Relaxed point defects in ZnSnAs2 (I-42d)

Each is one defect in a periodic cell, named by the atoms that it adds and removes. Nearby atoms may have rearranged, and its site needn't be the most stable one. Unless it was free, the lattice is the bulk crystal's, which may come from another functional.

One interstitial As atom (As25Sn12Zn12, charge -3), loosely relaxed in r2SCAN:
49
Lattice="2.9319 -8.7956 -5.8834 2.9319 8.7956 -5.8834 8.7956 -2.9319 5.8834" pbc="T T T"
Zn 6.064 -2.63 -8.738
As 4.561 1.592 -7.424
As 7.617 -1.472 -7.311
As 4.623 -3.826 -7.139
Zn 3.021 2.785 -5.996
Sn 5.958 -5.689 -5.914
Zn 9.008 -3.001 -5.931
Sn 5.945 -0.006 -5.902
Zn 8.773 2.955 -5.864
Zn 2.897 -2.806 -5.801
Sn 5.867 5.885 -5.786
As 4.374 -7.223 -4.466
As 7.562 -4.33 -4.364
As 13.467 -4.235 -4.383
As 10.13 -1.416 -4.366
As 4.224 -1.312 -4.4
As 7.415 1.532 -4.391
As 4.116 4.414 -4.387
Sn 5.8 -2.914 -3.067
Sn 6.022 -8.666 -2.996
Zn 8.838 -5.895 -2.963
Zn 3.029 -5.797 -2.982
Zn 2.727 0.06 -3.04
Sn 11.779 -2.887 -2.945
Zn 8.738 0.048 -2.922
Sn 11.675 2.943 -2.9
Sn 5.819 3.032 -2.902
Zn 8.666 5.768 -2.752
As 10.35 -4.627 -1.605
As 7.257 -1.367 -1.561
As 4.194 1.399 -1.637
As 4.411 -4.466 -1.45
As 1.477 -1.336 -1.475
As 10.199 -10.413 -1.391
As 7.4 -7.11 -1.42
As 10.305 1.245 -1.448
As 7.456 4.263 -1.32
Zn 5.687 0.011 -0.309
Sn 8.724 -3.105 -0.214
Zn 0.097 0.117 -0.058
Sn 8.823 -8.784 0.029
Sn 9.249 2.415 0.68
As 6.774 1.81 0.99
As 10.351 -1.681 1.143
As 10.395 -7.269 1.502
As 7.148 -4.38 1.502
As 4.689 -1.424 1.468
Sn 7.826 -0.529 2.1
As 10.147 0.663 2.622

One interstitial As atom (As25Sn12Zn12, charge -2, atomic moments summing to 0.6 μB), loosely relaxed in r2SCAN:
49
Lattice="2.9319 -8.7956 -5.8834 2.9319 8.7956 -5.8834 8.7956 -2.9319 5.8834" pbc="T T T"
Zn 6.114 -2.601 -8.763
As 4.526 1.591 -7.372
As 7.625 -1.45 -7.3
As 4.682 -3.779 -7.107
Sn 5.957 -5.705 -5.906
Zn 9.007 -2.989 -5.935
Sn 5.942 -0.01 -5.885
Zn 2.992 2.815 -5.946
Zn 8.77 2.936 -5.879
As 4.349 -7.218 -4.464
As 7.538 -4.3 -4.388
As 13.476 -4.207 -4.369
As 10.131 -1.41 -4.369
As 4.207 -1.334 -4.415
As 7.418 1.524 -4.385
As 4.182 4.447 -4.402
Sn 5.789 -2.906 -3.053
Zn 2.711 0.073 -3.066
Sn 6.002 -8.654 -3.001
Zn 8.813 -5.864 -3.02
Zn 2.982 -5.814 -2.965
Sn 11.774 -2.868 -2.937
Zn 8.738 0.047 -2.921
Sn 11.679 2.932 -2.915
Sn 5.829 3.02 -2.894
Zn 8.639 5.733 -2.8
As 10.343 -4.632 -1.627
As 7.256 -1.372 -1.562
As 4.188 1.388 -1.642
As 7.405 -7.101 -1.452
As 4.411 -4.485 -1.474
As 1.476 -1.34 -1.497
As 10.16 -10.481 -1.401
As 10.31 1.249 -1.449
As 7.451 4.248 -1.292
Zn 5.666 -0.024 -0.299
Sn 8.697 -3.145 -0.245
Zn 0.114 0.101 -0.068
Sn 8.807 -8.781 0.007
Sn 2.95 -2.908 0.043
Zn 11.665 -5.761 0.065
Sn 9.279 2.458 0.658
As 6.847 1.674 1.049
As 10.233 -1.665 1.156
As 10.386 -7.291 1.484
As 7.141 -4.405 1.485
As 4.635 -1.433 1.464
Sn 7.991 -0.465 2.277
As 10.255 0.772 2.662
